Relaxed surfaces of BiIn2O5 (C2/c)

Miller indices refer to the conventional cell with roughly a = 11.1 Å, b = 5.8 Å, c = 7.8 Å, beta = 110.9°. A slab's termination, or an adsorbate's site, needn't be the most stable one. Unless it was free, the lattice is the bulk crystal's, which may come from another functional.

A (10-1) slab (8 Bi, 16 In and 40 O atoms), relaxed in RPBE with the first 20 atoms held:
64
Lattice="11.1682 0 0 0 11.6395 0 0 0 21.8846" pbc="T T F"
In 3.091 2.956 9.726
In 8.675 5.774 9.726
In 3.091 8.775 9.726
In 8.675 11.594 9.726
O 0.89 3.805 10.077
O 6.474 4.924 10.077
O 0.89 9.625 10.077
O 6.474 10.744 10.077
O 2.064 1.19 10.942
O 7.648 1.72 10.942
O 2.064 7.01 10.942
O 7.648 7.54 10.942
O 3.239 3.805 11.807
O 8.823 4.924 11.807
O 3.239 9.625 11.807
O 8.823 10.744 11.807
In 1.037 2.956 12.159
In 6.621 5.774 12.159
In 1.037 8.775 12.159
In 6.621 11.594 12.159
O 5.89 3.931 7.526
O 0.306 4.799 7.526
O 7.173 1.017 8.16
O 1.868 2.05 8.165
O 7.452 6.68 8.165
O 1.589 7.713 8.16
In 10.895 2.986 8.442
In 5.311 5.743 8.442
O 9.098 9.671 8.686
O 3.514 10.698 8.686
In 5.251 0.152 8.765
In 10.835 8.577 8.765
O 8.874 3.762 8.853
O 3.29 4.968 8.853
Bi 1.387 0.149 8.999
O 10.409 0.977 8.962
O 4.825 7.752 8.962
Bi 6.971 8.58 8.999
Bi 6.897 2.95 9.06
Bi 1.313 5.779 9.06
O 4.962 2.031 9.667
O 10.546 6.698 9.667
O 10.334 2.031 12.218
O 4.75 6.698 12.218
Bi 8.4 2.95 12.824
Bi 2.816 5.779 12.824
Bi 2.741 0.149 12.886
O 4.887 0.977 12.923
O 10.472 7.752 12.923
Bi 8.325 8.58 12.886
O 6.422 3.762 13.032
O 0.838 4.968 13.032
In 10.046 0.152 13.119
In 4.462 8.577 13.119
O 6.198 9.671 13.198
O 0.614 10.698 13.198
In 4.402 2.986 13.443
In 9.986 5.743 13.443
O 8.124 1.017 13.725
O 2.26 2.05 13.719
O 7.844 6.68 13.719
O 2.539 7.713 13.725
O 9.406 3.931 14.359
O 3.822 4.799 14.359

A (10-1) slab (8 Bi, 16 In and 40 O atoms), relaxed in RPBE with the first 34 atoms held:
64
Lattice="11.1682 0 0 0 11.6395 0 0 0 21.8846" pbc="T T F"
O 5.89 3.931 6.276
O 0.306 4.799 6.276
O 7.173 1.017 6.91
O 1.868 2.05 6.915
O 7.452 6.68 6.915
O 1.589 7.713 6.91
In 10.895 2.986 7.192
In 5.311 5.743 7.192
O 9.098 9.671 7.436
O 3.514 10.698 7.436
In 5.251 0.152 7.515
In 10.835 8.577 7.515
O 8.874 3.762 7.603
O 3.29 4.968 7.603
Bi 1.387 0.149 7.749
O 10.409 0.977 7.712
O 4.825 7.752 7.712
Bi 6.971 8.58 7.749
Bi 6.897 2.95 7.81
Bi 1.313 5.779 7.81
O 4.962 2.031 8.417
O 10.546 6.698 8.417
In 3.091 2.956 8.476
In 8.675 5.774 8.476
In 3.091 8.775 8.476
In 8.675 11.594 8.476
O 0.89 3.805 8.827
O 6.474 4.924 8.827
O 0.89 9.625 8.827
O 6.474 10.744 8.827
O 2.064 1.19 9.692
O 7.648 1.72 9.692
O 2.064 7.01 9.692
O 7.648 7.54 9.692
O 3.256 3.937 10.438
O 8.841 4.793 10.438
O 3.21 9.656 10.403
O 8.794 10.713 10.403
In 1.071 3.09 10.948
In 6.655 5.639 10.948
In 1.048 8.758 10.95
In 6.632 11.611 10.95
O 10.409 2.012 10.967
O 4.825 6.718 10.967
Bi 8.451 2.877 11.523
Bi 2.866 5.852 11.523
Bi 2.74 0.176 11.584
O 4.873 0.996 11.626
O 10.457 7.734 11.626
Bi 8.324 8.554 11.584
In 10.058 0.081 11.743
In 4.474 8.649 11.743
O 6.456 3.679 11.805
O 0.872 5.05 11.805
O 6.202 9.708 11.955
O 0.618 10.661 11.955
In 4.388 3.015 12.108
In 9.972 5.715 12.108
O 8.161 0.938 12.422
O 2.316 2.108 12.413
O 7.9 6.621 12.413
O 2.577 7.791 12.422
O 9.431 3.897 13.041
O 3.847 4.832 13.041

A (10-1) slab with C added as an adsorbate (8 Bi, 1 C, 16 In and 40 O atoms), relaxed in RPBE with the first 34 atoms held:
65
Lattice="11.1682 0 0 0 11.6395 0 0 0 21.8846" pbc="T T F"
O 5.89 3.931 6.276
O 0.306 4.799 6.276
O 7.173 1.017 6.91
O 1.868 2.05 6.915
O 7.452 6.68 6.915
O 1.589 7.713 6.91
In 10.895 2.986 7.192
In 5.311 5.743 7.192
O 9.098 9.671 7.436
O 3.514 10.698 7.436
In 5.251 0.152 7.515
In 10.835 8.577 7.515
O 8.874 3.762 7.603
O 3.29 4.968 7.603
Bi 1.387 0.149 7.749
O 10.409 0.977 7.712
O 4.825 7.752 7.712
Bi 6.971 8.58 7.749
Bi 6.897 2.95 7.81
Bi 1.313 5.779 7.81
O 4.962 2.031 8.417
O 10.546 6.698 8.417
In 3.091 2.956 8.476
In 8.675 5.774 8.476
In 3.091 8.775 8.476
In 8.675 11.594 8.476
O 0.89 3.805 8.827
O 6.474 4.924 8.827
O 0.89 9.625 8.827
O 6.474 10.744 8.827
O 2.064 1.19 9.692
O 7.648 1.72 9.692
O 2.064 7.01 9.692
O 7.648 7.54 9.692
O 3.332 9.715 10.334
O 8.99 10.531 10.342
O 3.239 3.779 10.55
O 8.74 5.075 10.548
In 6.573 5.805 10.792
In 6.535 0.022 10.935
In 1.122 3.02 10.911
In 1.173 8.716 10.917
O 10.428 1.981 11.136
O 4.825 6.77 11.113
Bi 8.332 8.74 11.445
Bi 8.455 2.713 11.525
Bi 2.72 0.093 11.558
O 10.464 7.869 11.595
O 4.928 1.108 11.764
Bi 2.867 5.823 11.844
In 4.462 8.713 11.808
In 10.129 11.63 11.775
In 10.222 5.848 11.898
O 6.247 9.753 11.868
O 0.718 10.645 11.921
O 0.71 4.738 12.065
O 8.189 0.679 12.363
In 4.076 2.896 12.407
O 2.125 1.928 12.522
O 2.596 8.076 12.537
O 6.86 4.543 12.741
O 7.554 6.669 12.775
C 7.769 5.41 13.092
O 3.932 4.661 13.345
O 8.92 5.035 13.557
